Relaxed structures: R-3m PtTe(0001) on P213 RhSi(100)

5 cells of PtTe(0001) on 3 of RhSi(100), with [10-10] along [011]; the film is strained by +0.2% and −3.5% in the plane and +2.6% along its normal. The learned potential PET-MAD placed the film on the substrate, for up to three pairs of terminations. DFT then relaxed up to 6 Å on each side of the interface, with the rest of the substrate held and the rest of the film rigid, and the same atoms of each slab alone.

The interface (20 Pt, 30 Rh, 30 Si and 20 Te atoms), relaxed in r2SCAN+rVV10:
100
Lattice="4.6776 4.6776 0 -9.3552 4.6776 0 0 0 38.4" pbc="T T F"
Si -0.51 1.924 7.463
Rh -2.799 2.722 7.481
Rh 1.879 2.722 7.481
Si -5.188 6.602 7.463
Si -0.51 6.602 7.463
Rh -2.799 7.4 7.481
Si -7.427 5.088 8.128
Si -2.75 5.088 8.128
Si 1.928 5.088 8.128
Rh -5.114 4.27 8.261
Rh -0.437 4.27 8.261
Rh 4.241 4.27 8.261
Rh 0.424 1.891 9.732
Si -1.905 2.77 9.678
Rh -4.253 6.569 9.732
Rh 0.424 6.569 9.732
Si -6.582 7.448 9.678
Si -1.905 7.448 9.678
Si -4.247 4.249 10.536
Si 0.431 4.249 10.536
Si -4.247 8.927 10.536
Rh -6.584 5.128 10.57
Rh -1.906 5.128 10.57
Rh 2.772 5.128 10.57
Si -0.439 1.909 12.018
Rh -2.784 2.797 12.004
Rh 1.894 2.797 12.004
Si -5.116 6.587 12.018
Si -0.439 6.587 12.018
Rh -2.784 7.474 12.004
Rh -5.135 4.231 12.887
Rh -0.443 4.221 12.872
Si -7.45 5.107 12.875
Si -2.784 5.113 12.858
Si 1.908 5.107 12.868
Rh -5.126 8.898 12.89
Rh 0.456 1.853 14.32
Si -1.898 2.753 14.333
Rh 0.427 6.549 14.313
Rh -4.239 6.563 14.341
Si -6.582 7.445 14.362
Si -1.924 7.458 14.368
Si -4.263 4.23 15.192
Si 0.407 4.237 15.187
Rh -6.567 5.127 15.244
Rh -1.897 5.124 15.165
Rh 2.798 5.133 15.201
Si -4.263 8.916 15.252
Rh -2.809 2.758 16.582
Rh 1.839 2.823 16.609
Rh -2.806 7.455 16.669
Si -0.426 1.944 16.76
Si -5.159 6.639 16.758
Si -0.449 6.622 16.761
Si -2.88 5.098 17.349
Si 1.751 5.132 17.419
Rh -5.125 4.267 17.521
Rh -0.567 4.322 17.503
Si -7.517 5.149 17.527
Rh 4.203 4.314 17.558
Te -4.62 3.523 20.037
Te 2.976 5.297 19.953
Te -3.604 7.217 19.998
Te -0.804 4.398 20.068
Te -7.376 6.205 20.081
Pt -0.176 2.231 21.315
Pt -2.981 5.046 21.313
Pt 0.784 6.004 21.276
Pt -5.775 7.83 21.299
Pt -6.742 4.078 21.39
Pt -2.322 2.882 22.833
Pt 1.406 3.825 22.807
Pt -8.898 4.732 22.846
Pt -5.132 5.685 22.834
Pt -1.364 6.586 22.845
Te -4.474 3.533 24.13
Te -0.724 4.448 24.142
Te 2.979 5.407 24.115
Te -7.302 6.347 24.092
Te -3.517 7.258 24.105
Te -0.103 2.287 26.913
Te -6.652 4.158 26.913
Te -2.91 5.093 26.913
Te 0.832 6.029 26.913
Te -5.716 7.9 26.913
Pt -2.255 2.941 28.212
Pt 1.487 3.876 28.212
Pt -8.803 4.812 28.212
Pt -5.061 5.747 28.212
Pt -1.319 6.683 28.212
Pt -4.417 3.587 29.722
Pt -0.675 4.523 29.722
Pt 3.067 5.458 29.722
Pt -7.223 6.394 29.722
Pt -3.481 7.33 29.722
Te -0.019 2.371 31.012
Te -6.567 4.242 31.012
Te -2.825 5.178 31.012
Te 0.917 6.113 31.012
Te -5.632 7.984 31.012

The strained slab of R-3m PtTe(0001) alone (20 Pt and 20 Te atoms), relaxed in r2SCAN+rVV10:
40
Lattice="4.6776 4.6776 0 -9.3552 4.6776 0 0 0 24" pbc="T T F"
Te -4.536 3.422 6.531
Te -0.794 4.358 6.531
Te 2.948 5.293 6.531
Te -7.343 6.229 6.531
Te -3.6 7.164 6.531
Pt -0.142 2.206 7.812
Pt -6.691 4.077 7.812
Pt -2.949 5.013 7.812
Pt 0.793 5.948 7.812
Pt -5.755 7.819 7.812
Pt -2.298 2.851 9.317
Pt 1.444 3.787 9.317
Pt -8.847 4.722 9.317
Pt -5.105 5.658 9.317
Pt -1.363 6.593 9.317
Te -4.452 3.51 10.61
Te -0.71 4.445 10.61
Te 3.032 5.381 10.61
Te -7.258 6.316 10.61
Te -3.516 7.252 10.61
Te -0.084 2.27 13.378
Te -6.633 4.141 13.378
Te -2.891 5.077 13.378
Te 0.851 6.012 13.378
Te -5.697 7.883 13.378
Pt -2.236 2.924 14.678
Pt 1.506 3.86 14.678
Pt -8.784 4.795 14.678
Pt -5.043 5.731 14.678
Pt -1.3 6.666 14.678
Pt -4.398 3.571 16.188
Pt -0.656 4.506 16.188
Pt 3.086 5.442 16.188
Pt -7.204 6.377 16.188
Pt -3.462 7.313 16.188
Te 0 2.355 17.477
Te -6.548 4.226 17.477
Te -2.806 5.161 17.477
Te 0.936 6.097 17.477
Te -5.613 7.968 17.477
